Relaxed structures: Pm-3m YPt3(111) on P63/mmc Sm(0001)

3 cells of YPt3(111) on 7 of Sm(0001), with [11-2] along [5-4-10]; the film is strained by −4.1% and −4.1% in the plane and +3.3% along its normal. The learned potential PET-MAD placed the film on the substrate, for up to three pairs of terminations. DFT then relaxed up to 6 Å on each side of the interface, with the rest of the substrate held and the rest of the film rigid, and the same atoms of each slab alone.

The interface (45 Pt, 28 Sm and 15 Y atoms), relaxed in r2SCAN+rVV10:
88
Lattice="-1.8157 9.4345 0 -7.2627 -6.2897 0 0 0 35.84" pbc="T T F"
Sm -7.261 -4.201 7.061
Sm -5.445 -1.056 7.061
Sm -1.814 -1.056 7.061
Sm -7.261 2.089 7.061
Sm -3.63 2.089 7.061
Sm -5.445 5.234 7.061
Sm -1.814 5.234 7.061
Sm -5.442 -3.144 9.846
Sm -7.257 0.001 9.846
Sm -3.626 0.001 9.846
Sm -9.073 3.146 9.846
Sm -5.442 3.146 9.846
Sm -1.81 3.146 9.846
Sm -3.626 6.291 9.846
Sm -7.312 -2.135 12.697
Sm -3.623 -2.066 12.699
Sm -7.224 4.145 12.691
Sm -1.823 7.327 12.677
Sm -5.435 1.012 12.795
Sm -1.811 1.059 12.805
Sm -3.659 4.165 12.8
Sm -5.441 -3.138 15.557
Sm -7.358 0.025 15.554
Sm -9.05 3.083 15.569
Sm -3.583 6.356 15.57
Sm -3.537 -0.103 15.867
Sm -5.583 3.097 15.873
Sm -1.78 3.291 15.873
Pt -6.981 -2.649 17.948
Pt -4.236 -2.058 17.949
Pt -7.776 2.015 17.857
Pt -6.913 4.707 17.933
Pt -1.611 5.747 17.872
Pt -3.285 7.984 17.852
Pt -3.31 0.569 18.539
Pt -5.099 2.603 18.546
Pt -2.447 3.135 18.546
Y -6.095 -0.069 18.825
Y -0.5 1.04 18.836
Y -4.26 5.333 18.827
Y -3.015 -1.049 20.846
Y -6.666 3.153 20.842
Y -1.202 4.219 20.844
Pt -6.627 -4.166 21.139
Pt -5.744 -1.59 21.142
Pt -7.582 0.537 21.135
Pt -4.836 1.053 21.129
Pt -2.108 1.585 21.133
Pt -3.935 3.685 21.132
Pt -5.769 5.789 21.134
Pt -3.007 6.322 21.142
Pt -2.101 8.898 21.141
Y -5.446 -3.131 23.529
Pt -7.262 -1.034 23.529
Pt -4.537 -0.511 23.53
Pt -1.815 0.014 23.529
Pt -6.353 1.585 23.528
Y -3.63 2.11 23.529
Pt -0.906 2.633 23.528
Pt -8.168 3.683 23.53
Pt -5.446 4.207 23.529
Pt -2.721 4.731 23.53
Pt -4.537 6.826 23.528
Y -1.815 7.352 23.529
Y -6.051 0.015 25.923
Y -0.604 1.063 25.923
Y -4.235 5.256 25.923
Pt -6.975 -2.6 25.964
Pt -4.222 -2.069 25.964
Pt -3.323 0.522 25.964
Pt -7.853 2.124 25.964
Pt -5.159 2.642 25.964
Pt -2.406 3.172 25.964
Pt -6.954 4.715 25.964
Pt -1.507 5.763 25.964
Pt -3.344 7.883 25.964
Pt -6.662 -4.182 28.322
Pt -5.751 -1.547 28.318
Pt -7.556 0.536 28.319
Pt -4.847 1.059 28.322
Pt -2.109 1.584 28.319
Pt -3.936 3.695 28.318
Pt -5.741 5.777 28.319
Pt -3.031 6.301 28.322
Pt -2.12 8.936 28.318
Y -3.027 -1.034 28.795
Y -6.659 3.159 28.795
Y -1.212 4.208 28.795

The strained slab of Pm-3m YPt3(111) alone (45 Pt and 15 Y atoms), relaxed in r2SCAN+rVV10:
60
Lattice="-1.8157 9.4345 0 -7.2627 -6.2897 0 0 0 24" pbc="T T F"
Y -6.057 0.02 6.822
Y -0.609 1.068 6.822
Y -4.241 5.261 6.822
Pt -6.97 -2.599 7.201
Pt -4.227 -2.067 7.213
Pt -3.328 0.527 7.213
Pt -7.858 2.126 7.213
Pt -5.154 2.642 7.201
Pt -2.411 3.174 7.213
Pt -6.96 4.72 7.213
Pt -1.513 5.768 7.213
Pt -3.339 7.884 7.201
Pt -6.67 -4.186 9.55
Pt -7.549 0.537 9.55
Pt -4.854 1.056 9.55
Pt -2.102 1.585 9.55
Pt -5.734 5.778 9.55
Pt -3.039 6.297 9.55
Pt -5.753 -1.538 9.551
Y -3.026 -1.03 9.589
Y -6.657 3.163 9.589
Pt -3.937 3.703 9.551
Y -1.21 4.211 9.589
Pt -2.122 8.944 9.551
Y -5.447 -3.127 12
Pt -7.263 -1.03 12
Pt -4.538 -0.506 12.001
Pt -1.816 0.018 12
Pt -6.354 1.589 11.999
Y -3.632 2.115 12
Pt -0.907 2.638 11.999
Pt -8.169 3.687 12.001
Pt -5.448 4.212 12
Pt -2.722 4.735 12.001
Pt -4.539 6.831 11.999
Y -1.816 7.356 12
Pt -6.976 -2.595 14.434
Pt -4.223 -2.065 14.435
Y -6.052 0.019 14.394
Pt -3.324 0.526 14.434
Y -0.605 1.068 14.394
Pt -7.854 2.128 14.435
Pt -5.16 2.646 14.434
Pt -2.407 3.177 14.435
Pt -6.956 4.72 14.434
Y -4.236 5.261 14.394
Pt -1.509 5.768 14.434
Pt -3.345 7.888 14.434
Pt -6.664 -4.177 16.792
Pt -5.753 -1.542 16.788
Pt -7.558 0.54 16.79
Pt -4.848 1.064 16.792
Pt -2.111 1.589 16.79
Pt -3.937 3.699 16.788
Pt -5.742 5.782 16.79
Pt -3.032 6.305 16.792
Pt -2.121 8.941 16.788
Y -3.029 -1.029 17.265
Y -6.66 3.164 17.265
Y -1.213 4.212 17.265
